Relaxed structures: amorphous Hf72Al23Nb5 oxide

A learned potential made each cell by melting and quenching, and DFT then relaxed it at 0 K.

A cell of the glass, with its volume free (Al8Hf25Nb2O67), relaxed in r2SCAN+rVV10:
102
Lattice="10.6695 0 0 0 10.6695 0 0 0 10.6695" pbc="T T T"
Hf 4.696 8.167 0.036
Al 3.865 0.4 0.135
O 7.492 0.726 0.523
Hf 0.552 2.561 0.497
Hf 2.771 5.454 0.469
O 6.768 3.783 0.652
O 6.251 6.917 0.658
Hf 8.914 7.773 0.799
O 10.446 4.444 0.891
Hf 1.452 8.678 0.958
O 4.744 1.581 1.063
O 10.581 0.821 1.237
O 2.549 10.45 1.168
Al 8.924 0.442 1.468
O 2.995 7.394 1.544
O 4.473 5.016 1.557
Nb 6.323 5.379 1.716
Hf 6.439 2.045 1.819
O 10.651 7.269 1.822
O 5.055 9.107 1.877
O 8.344 6.098 1.954
O 1.887 2.188 2.081
O 8.932 9.446 2.105
O 1.751 5.294 2.275
Al 1.755 0.447 2.669
O 8.379 1.496 2.755
Hf 10.169 5.496 2.785
O 1.164 9.296 2.909
O 6.421 3.654 3.093
Hf 2.238 3.666 3.377
O 0.146 3.665 3.499
O 5.975 6.137 3.522
Hf 2.558 6.892 3.505
O 6.127 0.855 3.713
Hf 4.962 9.78 3.673
O 4.01 2.732 3.787
Hf 10.018 9.558 3.864
O 3.108 0.257 3.962
O 0.449 0.722 3.972
O 3.444 5.285 4.217
O 0.781 6.469 4.343
Al 7.742 1.26 4.375
Hf 5.234 4.307 4.544
O 8.995 5.533 4.549
O 3.439 8.406 4.463
O 8.896 8.069 4.68
O 6.2 8.707 4.84
Hf 10.464 2.338 4.997
Hf 7.191 6.832 4.986
O 8.458 2.693 5.11
O 8.835 0.078 5.188
O 1.935 3.051 5.311
Nb 3.806 1.658 5.42
O 6.755 4.841 5.638
O 0.44 8.963 5.564
Hf 2.372 9.604 5.82
O 4.69 10.582 5.848
Hf 10.183 6.973 5.921
Al 8.435 4.349 5.983
O 5.008 2.83 6.09
O 10.319 4.06 6.287
O 5.768 6.931 6.503
O 2.484 0.802 6.551
O 10.633 1.389 6.819
O 8.443 6.318 6.776
Hf 5.37 8.862 6.834
Hf 1.607 4.504 7.035
O 3.422 5.274 6.987
Hf 9.602 10.203 7.116
O 3.305 8.6 7.204
O 1.011 6.572 7.266
O 7.252 9.405 7.523
O 8.089 3.51 7.559
O 9.721 8.254 7.718
O 2.359 2.895 7.888
O 1.007 10.014 7.897
Al 1.748 1.065 8.19
Hf 4.901 5.852 8.175
Hf 9.775 2.666 8.269
O 8.83 0.638 8.51
Hf 7.777 7.35 8.507
O 0.278 4.323 8.729
O 5.623 7.852 8.749
Hf 1.147 8.113 8.693
O 6.829 5.534 8.773
O 6.261 1.687 8.865
O 4.846 3.931 9.048
Hf 6.962 3.502 9.248
Al 3.466 2.884 9.262
O 3.196 1.13 9.359
O 0.592 1.679 9.407
Hf 7.03 10.64 9.355
O 3.937 6.386 9.844
O 9.093 6.453 9.863
O 2.668 8.686 9.948
O 8.89 2.972 10.002
Al 10.451 5.362 10.035
O 5.125 10.034 10.042
O 1.229 6.416 10.116
O 7.863 8.78 10.061
O 10.622 8.721 10.31
O 2.404 3.578 10.546

A cell of the glass, with its volume free (Al9Hf26NbO68), relaxed in r2SCAN+rVV10:
104
Lattice="10.748 0 0 0 10.748 0 0 0 10.748" pbc="T T T"
O 4.364 9.535 0.011
Hf 4.202 7.467 0.229
Al 0.083 10.383 0.216
O 6.998 9.849 0.336
Hf 0.124 3.07 0.487
Hf 6.908 1.604 0.594
O 5.252 5.734 0.556
O 1.665 9.561 0.623
O 5.158 2.909 0.797
O 9.526 4.553 0.839
O 8.792 2.051 0.994
Hf 3.223 0.016 1.224
O 0.446 1.107 1.177
O 2.136 3.884 1.358
O 0.404 6.538 1.536
O 9.595 9.349 1.495
O 2.832 6.878 1.61
O 5.53 7.916 1.813
Al 6.052 9.564 1.816
O 5.177 0.379 1.935
Nb 3.813 3.056 2.129
Al 1.809 5.468 2.099
Hf 1.281 8.347 2.16
O 2.582 1.56 2.395
Hf 8.579 3.428 2.499
O 10.699 3.221 2.749
O 7.374 5.123 2.674
Hf 5.622 6.099 2.73
O 3.028 9.32 2.733
O 6.972 2.147 2.754
O 4.118 4.729 2.791
O 7.174 10.11 3.042
O 0.463 9.919 3.302
Hf 9.12 10.072 3.322
Hf 0.777 1.229 3.363
O 9.523 1.141 3.773
O 4.442 2.282 3.777
O 1.622 5.156 3.857
Hf 5.963 0.858 4.065
O 6.846 7.308 4.085
O 1.447 7.671 4.106
O 4.379 6.813 4.256
O 8.876 3.927 4.428
O 5.03 9.721 4.418
Al 3.228 9.577 4.474
O 2.404 0.332 4.763
Hf 7.86 5.687 4.776
Hf 0.1 4.141 4.869
O 1.167 2.496 4.973
O 9.964 6.234 5.004
Al 10.721 7.867 5.017
Al 5.484 8.068 4.994
O 9.291 8.911 4.986
O 6.114 4.843 5.157
Hf 2.68 6.307 5.253
Hf 3.126 2.083 5.568
O 7.235 0.215 5.673
O 3.514 4.081 5.742
O 3.341 8.403 5.823
O 5.052 1.433 5.965
O 1.253 5.199 6.612
O 0.673 7.755 6.58
O 7.965 6.096 6.715
O 5.925 7.929 6.705
Hf 8.508 9.804 6.733
O 9.756 4.02 6.799
Hf 5.143 4.543 6.81
O 3.745 6.186 7.049
Hf 10.052 6.051 7.2
O 10.272 10.416 7.315
O 2.628 1.766 7.444
Hf 6.302 1.01 7.493
O 6.452 3.083 7.579
O 9.14 8.021 7.688
Hf 4.072 8.121 7.748
O 8.392 1.344 7.781
O 4.673 10.281 8.088
Hf 8.496 3.416 8.327
Hf 0.433 8.803 8.339
O 2.398 9.142 8.308
O 7.214 9.682 8.274
Hf 7.267 7.212 8.353
Hf 2.201 5.239 8.549
O 6.114 5.531 8.492
Al 9.914 0.847 8.714
Hf 2.818 0.395 8.757
O 3.883 4.074 8.769
O 0.529 6.656 8.79
O 8.99 5.37 8.915
O 0.806 0.135 9.298
O 10.051 2.52 9.338
O 5.546 8.013 9.31
O 3.162 6.837 9.379
O 6.07 0.955 9.577
Al 5.832 9.862 9.579
Hf 5.492 4.285 9.962
O 0.95 4.534 9.953
O 7.244 3.301 10.097
O 9.23 10.66 10.054
O 10.43 8.466 10.191
O 8.181 7.405 10.275
O 3.135 1.285 10.445
Hf 10.056 6.258 10.48
Al 8.645 9.094 10.701
